Relaxed structures from a DFT study of these cases:
- an N vacancy with added 2 H near the interface of SiO2 on GaN(1-100)
- an N vacancy near the interface of SiO2 on GaN(1-100)

They can include metastable forms and reference structures, such as a clean host or a free molecule. Learned potentials proposed many of the starting structures, and made any amorphous part.

A periodic cell (Ga80H6N79O70Si35, charge +3), relaxed in r2SCAN:
270
Lattice="12.7344 0 0 0 10.3688 0 -0.7418 0.9081 25.2844" pbc="T T T"
N 10.835 4.717 0.527
Ga 10.861 2.74 0.606
Ga 1.362 2.802 0.63
N 1.347 4.758 0.649
N 4.539 4.847 0.612
Ga 10.898 7.945 0.629
Ga 1.359 8.048 0.604
N 10.816 9.898 0.625
N 1.429 10.032 0.57
N 7.672 4.634 0.72
Ga 7.701 8.025 0.659
Ga 4.557 2.892 0.761
Ga 4.511 8.069 0.755
N 4.587 10.023 0.791
Ga 7.693 2.711 0.915
N 7.662 9.987 0.879
Ga 12.488 0.25 1.456
Ga 12.451 5.442 1.48
Ga 2.953 0.297 1.647
N 2.941 2.247 1.644
N 12.481 2.198 1.554
Ga 6.12 5.445 1.638
Ga 9.279 5.387 1.581
Ga 2.929 5.491 1.555
N 9.299 7.331 1.608
N 12.511 7.392 1.579
Ga 9.305 0.224 1.691
N 9.357 2.166 1.721
N 2.894 7.431 1.651
N 6.118 7.385 1.652
Ga 6.111 0.28 1.794
N 6.072 2.218 1.804
Ga 12.476 2.846 3.381
N 2.933 4.831 3.41
N 9.293 4.795 3.442
N 12.47 4.807 3.356
Ga 9.297 8.002 3.425
Ga 12.49 8.037 3.392
N 12.488 9.998 3.353
Ga 9.323 2.844 3.499
Ga 2.929 2.878 3.454
N 6.106 4.823 3.485
Ga 6.115 8.027 3.473
Ga 2.911 8.05 3.46
N 2.931 10.007 3.469
N 9.304 9.954 3.506
Ga 6.106 2.876 3.567
N 6.108 9.973 3.579
Ga 1.318 0.282 4.317
Ga 10.918 0.259 4.328
Ga 10.902 5.449 4.314
Ga 1.321 5.46 4.3
N 10.904 7.397 4.346
Ga 4.505 0.28 4.409
Ga 7.721 0.26 4.41
N 1.323 2.234 4.354
N 4.496 2.232 4.433
N 7.726 2.215 4.434
N 10.922 2.21 4.388
Ga 4.503 5.472 4.364
Ga 7.712 5.454 4.371
N 1.323 7.41 4.376
N 4.507 7.415 4.398
N 7.71 7.396 4.397
Ga 1.331 2.88 6.168
Ga 4.516 2.885 6.229
Ga 7.713 2.874 6.234
Ga 10.894 2.873 6.189
N 1.335 4.833 6.174
N 4.516 4.835 6.225
N 7.705 4.826 6.23
N 10.887 4.824 6.184
Ga 1.342 8.063 6.181
Ga 4.517 8.061 6.212
Ga 7.696 8.054 6.21
Ga 10.881 8.056 6.15
N 1.333 10.018 6.185
N 4.516 10.009 6.245
N 10.894 10.007 6.193
N 7.703 10.002 6.254
Ga 2.922 0.296 7.092
Ga 6.107 0.287 7.13
Ga 9.303 0.29 7.095
Ga 12.48 0.296 7.07
N 2.914 2.246 7.126
N 12.48 2.244 7.121
Ga 2.916 5.485 7.099
Ga 6.11 5.477 7.119
Ga 9.305 5.473 7.098
Ga 12.479 5.47 7.07
N 9.303 7.422 7.118
N 12.471 7.418 7.089
N 6.118 2.242 7.16
N 9.31 2.242 7.161
N 2.926 7.434 7.153
N 6.102 7.426 7.173
Ga 2.945 2.908 8.919
Ga 12.47 2.908 8.914
Ga 9.286 8.082 8.918
Ga 12.443 8.078 8.863
N -0.26 10.033 8.94
Ga 6.12 2.896 8.965
Ga 9.285 2.9 8.968
N 9.303 4.848 8.978
N -0.257 4.854 8.95
N 2.919 4.859 8.968
N 6.112 4.851 8.992
Ga 2.943 8.092 8.97
Ga 6.09 8.078 8.989
N 2.942 10.036 8.95
N 6.104 10.024 8.987
N 9.278 10.034 8.959
N 1.333 2.275 9.825
Ga 1.324 5.521 9.845
Ga 10.905 5.502 9.837
N 1.332 7.458 9.834
Ga 1.364 10.698 9.777
Ga 10.867 10.693 9.784
N 4.529 2.249 9.872
N 10.89 2.272 9.898
Ga 4.508 5.502 9.873
Ga 7.707 5.481 9.86
N 7.72 7.431 9.887
N 10.862 7.445 9.863
Ga 4.515 10.66 9.888
Ga 7.686 10.695 9.857
N 7.702 2.281 9.956
N 4.492 7.453 10.003
Ga 0.742 8.189 11.481
Ga 1.404 2.97 11.587
Ga 7.742 8.133 11.646
Ga 4.538 2.9 11.663
Ga 10.874 2.93 11.7
N 4.53 4.868 11.702
N 1.334 4.954 11.722
Ga 11.044 8.12 11.688
N 1.344 10.028 11.652
N 4.499 10.017 11.736
N 7.692 10.062 11.7
N 10.868 10.085 11.68
Ga 7.671 2.904 11.796
N 7.756 4.865 11.784
N 10.91 4.868 11.751
Ga 4.577 8.094 11.846
Ga -0.244 10.793 12.257
N -0.19 2.272 12.542
N 2.927 2.263 12.511
Ga 9.343 5.622 12.472
N 9.309 2.266 12.646
Ga 9.276 10.715 12.571
Ga 2.968 5.45 12.691
Ga 6.114 5.452 12.663
N 6.246 7.404 12.651
N 9.42 7.537 12.709
Ga 2.918 10.646 12.688
Ga 6.088 10.624 12.689
N 6.079 2.217 12.752
Ga -0.224 5.243 12.811
N 3.288 7.333 13.35
H 2.404 7.849 13.323
H 9.342 2.527 13.633
O 12.031 6.735 13.789
H 2.75 10.189 14.134
Si 2.866 2.88 14.162
O 2.746 4.464 14.169
O 5.988 4.494 14.199
O 6.093 9.605 14.215
O 9.326 9.906 14.2
Si 0.018 2.633 14.253
O -0.314 4.191 14.334
Si 6.366 8.035 14.296
Si 9.189 8.336 14.265
Si 5.753 2.921 14.369
O 1.506 2.219 14.747
O 4.261 2.419 14.813
O 7.854 7.712 14.888
O 11.729 1.62 15.008
O 5.358 7.065 15.104
Si 3.777 7.399 15.122
O 10.101 5.471 15.246
Si 11.378 6.488 15.222
O 10.435 7.971 15.382
O 6.661 2.283 15.504
O 3.754 8.881 15.78
H 10.786 8.742 15.865
O 2.891 6.391 16.007
O -0.383 6.606 16.438
O 8.134 4.113 16.509
Si 11.447 1.957 16.587
O 10.534 3.269 16.589
Si 9.651 4.593 16.608
Si 7.378 2.712 16.884
O 8.295 1.413 17.096
O 0.114 2.367 17.242
O 10.746 0.704 17.32
Si 3.931 9.124 17.398
O 0.468 8.879 17.523
Si 2.881 6.324 17.66
O 2.765 10.201 17.719
Si 0.096 7.324 17.83
O 9.952 5.524 17.854
O 3.719 7.648 18.06
O 5.321 9.62 18.054
Si 9.354 0.9 18.18
O 6.52 2.993 18.203
O 3.534 4.973 18.222
O 1.368 6.424 18.228
Si 1.413 9.798 18.512
Si 0.495 2.3 18.824
O 11.578 7.317 18.824
O 8.937 9.864 18.788
O 1.773 3.205 19.041
O 0.722 0.732 19.122
O 9.521 2.101 19.25
Si 10.251 6.446 19.154
O 4.286 2.705 19.402
Si 3.182 3.867 19.377
O 8.952 7.361 19.371
Si 5.867 2.487 19.605
O 12.008 2.854 19.71
O 1.814 8.803 19.686
Si 5.643 9.788 19.67
O 6.162 0.932 19.866
Si 8.516 8.808 19.946
O 6.901 8.855 20.124
Si 10.674 2.249 20.4
O 10.61 5.553 20.425
O 4.272 9.528 20.517
O 3.121 4.554 20.826
O 10.992 0.75 20.851
O 6.452 3.272 20.888
O 3.379 7.135 20.892
Si 2.92 8.662 20.857
O 5.502 5.676 21.195
O 8.231 5.13 21.316
O 9.387 9.094 21.283
O 10.131 3.249 21.535
Si 3.906 5.773 21.527
Si 6.707 4.677 21.641
Si 9.801 4.834 21.622
O 12.034 8.873 21.826
Si 10.731 9.849 21.82
O 2.052 9.045 22.145
Si 0.578 9.21 22.806
O 10.346 5.448 23.025
O 3.501 5.74 23.101
O 0.318 10.807 23.08
O 6.628 4.679 23.256
O 10.536 10.477 23.285
O 2.607 0.894 23.803
O 8.192 11.037 23.794
O 5.405 11.079 23.853
O 8.253 6.606 23.959
O 5.604 6.864 24.131
Si 1.067 1.27 24.219
Si 9.843 6.417 24.223
O 0.542 8.372 24.178
Si 9.715 1.057 24.266
O 0.732 2.83 24.323
Si 6.865 5.892 24.284
Si 4.012 6.624 24.345
O 10.038 2.625 24.37
O 10.43 7.889 24.37
H 7.034 8.746 24.437
Si 6.839 1.165 24.515
Si 4.006 1.313 24.461
O 4.054 2.908 24.507
O 3.424 8.096 24.482
O 6.951 2.735 24.65
H 0.622 6.031 24.975

A periodic cell (Ga80H6N79O70Si35, charge +3), relaxed in r2SCAN:
270
Lattice="12.7344 0 0 0 10.3688 0 -0.7418 0.9081 25.2844" pbc="T T T"
Ga 10.86 2.721 0.62
N 10.841 4.701 0.553
N 4.541 4.812 0.589
Ga 1.356 8.035 0.604
N 10.812 9.884 0.636
N 1.421 10.022 0.577
Ga 1.359 2.788 0.654
N 7.683 4.606 0.713
N 1.344 4.742 0.657
Ga 10.898 7.931 0.654
Ga 4.513 8.03 0.738
Ga 7.703 7.997 0.673
Ga 4.556 2.861 0.771
N 4.583 9.991 0.794
Ga 7.691 2.684 0.93
N 7.66 9.958 0.887
Ga 12.484 0.234 1.476
Ga 12.456 5.426 1.506
N 12.477 2.181 1.567
Ga 6.122 5.415 1.631
Ga 9.28 5.366 1.599
Ga 2.934 5.469 1.55
N 9.301 7.311 1.625
N 2.895 7.41 1.64
N 12.516 7.378 1.591
Ga 9.299 0.201 1.709
Ga 2.951 0.272 1.658
N 9.355 2.143 1.731
N 2.94 2.223 1.652
N 6.115 7.355 1.651
Ga 6.106 0.251 1.804
N 6.069 2.191 1.814
Ga 12.471 2.827 3.398
N 2.93 4.812 3.405
N 12.468 4.789 3.37
Ga 9.3 7.981 3.45
Ga 12.49 8.02 3.411
N 12.482 9.98 3.365
Ga 9.321 2.823 3.513
Ga 2.925 2.858 3.464
N 6.104 4.801 3.479
N 9.293 4.774 3.453
Ga 2.908 8.027 3.461
Ga 6.113 8.001 3.48
N 9.303 9.934 3.52
N 2.924 9.984 3.475
Ga 6.102 2.853 3.578
N 6.105 9.947 3.587
Ga 1.313 0.262 4.333
Ga 1.321 5.442 4.311
Ga 10.901 5.432 4.333
Ga 7.717 0.237 4.425
Ga 10.915 0.237 4.351
Ga 4.499 0.257 4.418
N 1.319 2.215 4.362
N 4.49 2.209 4.438
N 7.722 2.193 4.441
N 10.918 2.191 4.401
Ga 7.708 5.433 4.378
Ga 4.499 5.451 4.364
N 1.322 7.391 4.387
N 4.502 7.394 4.398
N 7.71 7.375 4.408
N 10.908 7.38 4.373
Ga 1.321 2.861 6.18
Ga 4.506 2.865 6.236
Ga 7.709 2.854 6.244
Ga 10.891 2.854 6.206
N 1.325 4.814 6.178
N 4.506 4.816 6.22
N 7.7 4.807 6.232
N 10.885 4.807 6.197
Ga 1.331 8.044 6.201
Ga 4.508 8.042 6.218
Ga 7.7 8.034 6.228
Ga 10.893 8.035 6.193
N 1.323 9.999 6.193
N 4.507 9.99 6.25
N 10.892 9.987 6.211
N 7.702 9.982 6.265
Ga 2.912 0.278 7.103
Ga 6.1 0.267 7.135
Ga 9.301 0.267 7.116
Ga 12.476 0.271 7.1
N 2.905 2.228 7.13
N 12.474 2.222 7.135
Ga 2.906 5.466 7.104
Ga 6.099 5.46 7.114
Ga 9.301 5.456 7.107
Ga 12.477 5.46 7.088
N 9.306 7.404 7.147
N 12.479 7.408 7.149
N 6.109 2.222 7.158
N 9.304 2.221 7.17
N 2.917 7.415 7.156
N 6.098 7.408 7.169
Ga 2.924 2.893 8.925
Ga 12.463 2.886 8.931
Ga 6.105 2.878 8.963
Ga 9.279 2.879 8.978
N -0.263 4.835 8.959
N 2.901 4.843 8.969
N 6.091 4.832 8.977
N 9.294 4.83 8.981
Ga -0.248 8.058 8.962
Ga 2.924 8.072 8.978
Ga 6.08 8.064 8.987
Ga 9.305 8.06 8.96
N -0.264 10.015 8.966
N 2.927 10.019 8.951
N 6.094 10.01 8.987
N 9.276 10.012 8.98
N 1.321 2.251 9.838
Ga 7.682 5.464 9.837
Ga 10.9 5.487 9.836
Ga 1.357 10.664 9.81
Ga 10.864 10.661 9.816
N 4.513 2.24 9.867
N 10.88 2.245 9.914
Ga 1.314 5.523 9.857
Ga 4.493 5.497 9.862
N 7.712 7.412 9.887
N 10.882 7.427 9.926
N 1.356 7.456 9.935
Ga 4.5 10.651 9.884
Ga 7.674 10.674 9.862
N 7.688 2.26 9.95
N 4.487 7.444 9.974
Ga 1.375 2.96 11.591
Ga 7.685 8.115 11.646
Ga 4.51 2.91 11.65
Ga 10.844 2.894 11.716
N 7.703 4.843 11.749
N 10.863 4.834 11.747
N 1.284 4.922 11.719
N 4.49 4.869 11.693
N 4.468 10.025 11.725
N 7.665 10.042 11.706
N 1.364 10.051 11.684
N 10.87 10.052 11.724
Ga 7.645 2.881 11.787
Ga 1.057 8.107 11.78
Ga 4.449 8.088 11.817
Ga 11.181 8.094 11.752
Ga -0.236 10.77 12.268
Ga 9.284 5.628 12.377
N 2.91 2.317 12.527
N -0.216 2.258 12.577
Ga 6.066 5.444 12.646
Ga 2.91 5.518 12.647
N 6.161 7.393 12.618
Ga 9.255 10.668 12.586
N 6.048 2.209 12.736
N 9.276 2.228 12.654
N 9.363 7.507 12.733
Ga 6.05 10.607 12.678
Ga 2.912 10.69 12.7
Ga -0.276 5.233 12.776
N 2.97 7.451 13.092
H 9.29 2.505 13.638
O 11.898 6.715 13.767
Si 2.871 2.966 14.161
O 6.066 4.486 14.2
O 2.782 4.559 14.174
O 5.992 9.582 14.209
O 9.199 9.853 14.224
H 2.748 10.348 14.17
Si 0.014 2.672 14.265
Si 5.76 2.921 14.347
O -0.328 4.231 14.336
Si 6.192 7.998 14.262
Si 9.028 8.281 14.263
O 1.511 2.33 14.78
O 4.257 2.494 14.827
Si 3.439 7.578 14.823
O 5.009 7.1 14.947
O 7.683 7.656 14.893
O 11.759 1.683 15.097
Si 11.357 6.603 15.236
O 10.327 7.981 15.424
O 6.656 2.199 15.453
O 10.316 5.503 15.67
O 3.562 8.977 15.667
O 2.41 6.662 15.82
H 0.895 6.824 15.833
H 10.611 8.826 15.826
O 8.454 3.791 16.25
O -0.083 7.006 16.194
Si 11.615 1.885 16.709
Si 7.464 2.606 16.776
Si 9.797 4.434 16.813
O 10.934 3.325 16.949
O 8.252 1.253 17.115
O 10.755 0.661 17.308
Si 3.853 9.128 17.277
O 0.333 1.969 17.378
Si 2.735 6.374 17.465
O 2.686 10.165 17.72
O 3.352 4.959 17.861
Si 0.026 7.438 17.9
O 3.68 7.602 17.855
O 0.304 9.01 17.868
O 5.239 9.595 17.967
O 6.674 3.134 18.072
Si 9.375 0.848 18.179
O 9.553 5.204 18.18
O 1.265 6.471 18.188
O 11.309 7.099 18.401
Si 1.478 9.8 18.722
O 9.028 9.809 18.814
Si 0.635 2.207 18.965
O 1.838 3.225 19.108
O 9.546 2.081 19.217
Si 3.21 4.03 19.219
Si 10.069 6.353 19.186
O 4.426 2.999 19.311
O 8.844 7.346 19.424
O 0.977 0.724 19.519
Si 5.985 2.629 19.462
O 6.172 1.044 19.597
Si 5.618 9.905 19.554
O 12.063 2.794 19.691
O 1.989 8.665 19.716
Si 8.48 8.825 19.974
O 6.864 8.982 20.076
Si 10.699 2.242 20.371
O 3.138 4.951 20.531
O 10.705 5.719 20.507
O 4.267 9.797 20.468
O 6.638 3.271 20.793
Si 3.056 8.791 20.938
O 10.963 11.113 20.855
O 5.612 5.614 21.15
O 3.802 7.406 21.119
O 8.341 5.164 21.317
O 9.362 9.082 21.311
O 10.22 3.3 21.478
Si 4.045 5.879 21.491
Si 6.831 4.652 21.615
Si 9.907 4.878 21.651
O 12.044 8.896 21.804
Si 10.714 9.845 21.832
O 2.065 9.149 22.137
Si 0.582 9.254 22.8
O 3.557 5.68 23.034
O 10.424 5.43 23.081
O 0.296 10.842 23.082
O 6.726 4.631 23.224
O 10.53 10.463 23.298
O 2.595 0.887 23.816
O 8.186 11.02 23.803
O 5.397 11.05 23.858
O 8.286 6.576 23.958
O 5.626 6.791 24.09
Si 1.057 1.276 24.236
O 0.559 8.396 24.156
Si 9.706 1.041 24.284
O 0.732 2.837 24.335
Si 6.902 5.845 24.273
Si 9.871 6.404 24.259
Si 4.031 6.566 24.312
O 10.027 2.611 24.373
O 10.447 7.88 24.391
Si 6.829 1.138 24.528
Si 4.001 1.289 24.472
O 4.055 2.884 24.512
O 3.449 8.042 24.457
H 7.03 8.702 24.451
O 6.926 2.708 24.664
H 0.61 6.003 24.98

A periodic cell (Ga80H6N79O70Si35, charge +2, net moment 1 μB), relaxed in r2SCAN:
270
Lattice="12.7344 0 0 0 10.3688 0 -0.7418 0.9081 25.2844" pbc="T T T"
N 10.845 4.711 0.519
Ga 10.864 2.736 0.623
Ga 1.365 2.794 0.646
N 4.543 4.834 0.597
Ga 10.899 7.941 0.643
Ga 1.362 8.041 0.607
N 10.817 9.895 0.64
N 1.43 10.027 0.577
N 7.681 4.621 0.722
N 1.351 4.749 0.653
Ga 7.709 8.012 0.674
Ga 4.561 2.88 0.767
Ga 4.516 8.054 0.757
N 4.59 10.01 0.797
Ga 7.697 2.7 0.928
N 7.665 9.974 0.89
Ga 12.49 0.242 1.472
Ga 12.456 5.433 1.489
N 2.946 2.236 1.649
N 12.484 2.19 1.564
Ga 6.124 5.431 1.638
Ga 9.289 5.376 1.587
Ga 2.936 5.48 1.556
N 9.307 7.32 1.624
N 12.516 7.384 1.584
Ga 9.306 0.214 1.708
Ga 2.955 0.285 1.657
N 9.36 2.157 1.733
N 2.897 7.42 1.651
N 6.122 7.372 1.657
Ga 6.112 0.267 1.806
N 6.074 2.206 1.811
Ga 12.478 2.834 3.395
N 2.935 4.819 3.409
N 9.3 4.783 3.446
N 12.472 4.795 3.36
Ga 9.307 7.988 3.447
Ga 12.494 8.024 3.405
N 12.49 9.985 3.358
Ga 9.327 2.832 3.514
Ga 2.931 2.864 3.464
N 6.11 4.81 3.484
Ga 2.912 8.035 3.468
Ga 6.119 8.012 3.485
N 9.309 9.941 3.516
N 2.931 9.992 3.472
Ga 6.108 2.862 3.578
N 6.11 9.958 3.586
Ga 10.923 0.242 4.346
Ga 1.319 0.266 4.331
Ga 1.324 5.445 4.311
Ga 10.907 5.437 4.33
Ga 7.725 0.244 4.424
Ga 4.503 0.263 4.419
N 1.326 2.219 4.359
N 4.497 2.216 4.435
N 7.728 2.201 4.439
N 10.925 2.196 4.397
Ga 7.717 5.439 4.38
Ga 4.505 5.457 4.37
N 1.324 7.394 4.385
N 4.507 7.4 4.401
N 7.716 7.381 4.405
N 10.915 7.384 4.368
Ga 1.33 2.86 6.181
Ga 4.513 2.864 6.238
Ga 7.717 2.855 6.245
Ga 10.899 2.854 6.205
N 1.332 4.814 6.177
N 4.516 4.816 6.222
N 7.709 4.809 6.234
N 10.893 4.808 6.193
Ga 1.338 8.044 6.201
Ga 4.513 8.042 6.225
Ga 7.706 8.036 6.226
Ga 10.902 8.038 6.188
N 1.33 9.998 6.184
N 4.51 9.99 6.245
N 10.902 9.989 6.2
N 7.711 9.985 6.257
Ga 2.913 0.271 7.11
Ga 6.106 0.265 7.13
Ga 9.313 0.268 7.114
Ga 12.486 0.269 7.098
N 2.913 2.224 7.127
N 12.482 2.222 7.128
Ga 2.916 5.462 7.106
Ga 6.109 5.457 7.125
Ga 9.31 5.455 7.113
Ga 12.483 5.457 7.092
N 9.314 7.403 7.133
N 12.487 7.404 7.142
N 6.117 2.222 7.154
N 9.312 2.223 7.164
N 2.92 7.41 7.159
N 6.105 7.405 7.165
Ga -0.261 2.877 8.931
Ga 2.931 2.873 8.931
Ga 9.307 8.067 8.941
N -0.256 10.005 8.944
N 2.922 10.01 8.949
Ga 6.116 2.87 8.966
Ga 9.289 2.872 8.981
N -0.255 4.829 8.962
N 2.917 4.826 8.961
N 6.105 4.826 8.989
N 9.307 4.825 8.987
Ga -0.237 8.057 8.954
Ga 2.929 8.067 8.987
Ga 6.088 8.054 8.99
N 6.099 10 8.968
N 9.297 10.016 8.963
N 1.327 2.232 9.827
Ga 1.335 5.501 9.849
Ga 1.337 10.641 9.846
Ga 7.686 10.664 9.843
Ga 10.899 10.666 9.833
N 4.525 2.223 9.864
N 7.697 2.255 9.944
N 10.891 2.253 9.904
Ga 4.5 5.478 9.876
Ga 7.7 5.46 9.857
Ga 10.906 5.473 9.85
N 1.354 7.435 9.939
N 7.725 7.406 9.871
N 10.891 7.413 9.893
Ga 4.504 10.629 9.875
N 4.492 7.423 9.97
Ga 1.361 2.88 11.596
Ga 7.718 8.107 11.641
Ga 10.877 2.834 11.726
Ga 4.527 2.873 11.656
N 4.5 4.832 11.711
N 1.331 4.877 11.697
Ga 11.049 8.138 11.68
N 1.352 10.018 11.667
N 4.491 9.993 11.701
N 7.665 10.033 11.663
N 10.881 10.061 11.672
Ga 7.664 2.867 11.789
N 7.731 4.831 11.767
N 10.878 4.816 11.795
Ga 1.122 8.1 11.783
Ga 4.478 8.058 11.826
N 2.921 2.248 12.507
Ga 9.295 5.62 12.461
Ga 9.268 10.641 12.548
N -0.215 2.231 12.593
N 9.288 2.208 12.634
Ga 6.087 5.442 12.648
N 6.191 7.383 12.594
N 6.067 2.191 12.745
Ga -0.235 5.239 12.676
Ga 2.936 5.472 12.679
N 9.38 7.513 12.702
Ga -0.237 10.54 12.676
Ga 2.912 10.605 12.668
Ga 6.071 10.585 12.659
N 3.025 7.388 13.113
H -0.373 7.503 13.541
H 9.314 2.449 13.626
O 12.139 6.631 13.961
Si 2.865 2.822 14.146
H 2.841 10.286 14.149
O 2.606 4.421 14.172
O 6.024 4.479 14.192
Si 6.247 7.999 14.244
O 6 9.577 14.185
O 9.108 9.879 14.172
Si 0.049 2.545 14.259
Si 9.105 8.301 14.312
Si 5.774 2.909 14.352
O 0.075 4.233 14.357
H 1.044 4.495 14.553
O 1.522 2.139 14.78
O 4.268 2.468 14.821
O 5.096 7.083 14.931
Si 3.512 7.515 14.878
O 7.72 7.644 14.851
O 11.583 1.935 15.124
O 10.258 5.317 15.246
O 10.319 7.941 15.312
Si 11.211 6.628 15.367
O 6.662 2.252 15.499
O 3.62 8.944 15.673
O 2.625 6.53 15.836
O 8.252 4.038 16.377
O -0.473 6.675 16.52
Si 9.701 4.627 16.662
Si 11.494 2.084 16.752
Si 7.426 2.711 16.839
O 10.685 3.436 17.04
O 8.325 1.417 17.119
O 0.251 2.316 17.286
Si 3.876 9.13 17.285
O 10.799 0.818 17.449
Si 2.749 6.383 17.485
O 0.405 8.967 17.612
O 2.741 10.218 17.688
O 9.771 5.761 17.774
Si 0.014 7.418 17.885
O 3.671 7.638 17.91
O 3.39 4.989 17.975
O 5.268 9.602 17.976
Si 9.365 0.918 18.23
O 6.602 3.124 18.15
O 1.305 6.503 18.214
Si 1.431 9.828 18.55
O 8.96 9.86 18.798
Si 0.551 2.304 18.892
O 11.513 7.381 18.903
O 1.77 3.269 19.151
Si 10.173 6.508 19.163
O 0.83 0.762 19.258
O 4.324 2.876 19.286
Si 3.18 3.999 19.26
O 9.453 2.081 19.359
Si 5.888 2.588 19.511
O 8.882 7.384 19.525
Si 5.604 9.875 19.573
O 6.146 1.018 19.677
O 11.993 2.836 19.686
O 1.872 8.79 19.679
Si 8.472 8.873 19.986
O 6.853 8.966 20.106
O 10.569 5.487 20.33
Si 10.68 2.243 20.424
O 4.244 9.726 20.468
O 3.175 4.785 20.657
O 11.037 0.753 20.874
O 6.451 3.285 20.857
Si 2.966 8.775 20.862
O 3.602 7.324 20.969
O 5.589 5.716 21.183
O 9.335 9.182 21.328
O 8.264 5.089 21.355
Si 3.999 5.88 21.489
O 10.204 3.249 21.585
Si 6.735 4.665 21.646
Si 9.841 4.827 21.612
O 12.016 8.873 21.845
Si 10.723 9.867 21.841
O 2.047 9.102 22.133
Si 0.574 9.227 22.804
O 10.401 5.499 22.987
O 3.547 5.749 23.052
O 0.312 10.821 23.088
O 6.611 4.655 23.259
O 10.55 10.491 23.31
O 2.607 0.89 23.814
O 8.196 11.03 23.807
O 8.266 6.563 23.943
O 5.408 11.066 23.863
O 5.622 6.856 24.137
Si 1.067 1.27 24.23
Si 9.859 6.415 24.212
O 0.555 8.38 24.172
Si 9.714 1.058 24.286
O 0.738 2.831 24.333
Si 6.873 5.868 24.284
Si 4.027 6.614 24.328
O 10.029 2.628 24.385
O 10.417 7.896 24.376
Si 6.841 1.153 24.528
Si 4.008 1.302 24.471
O 4.059 2.897 24.513
O 3.436 8.084 24.477
H 7.063 8.725 24.453
O 6.952 2.722 24.663
H 0.623 6.016 24.978
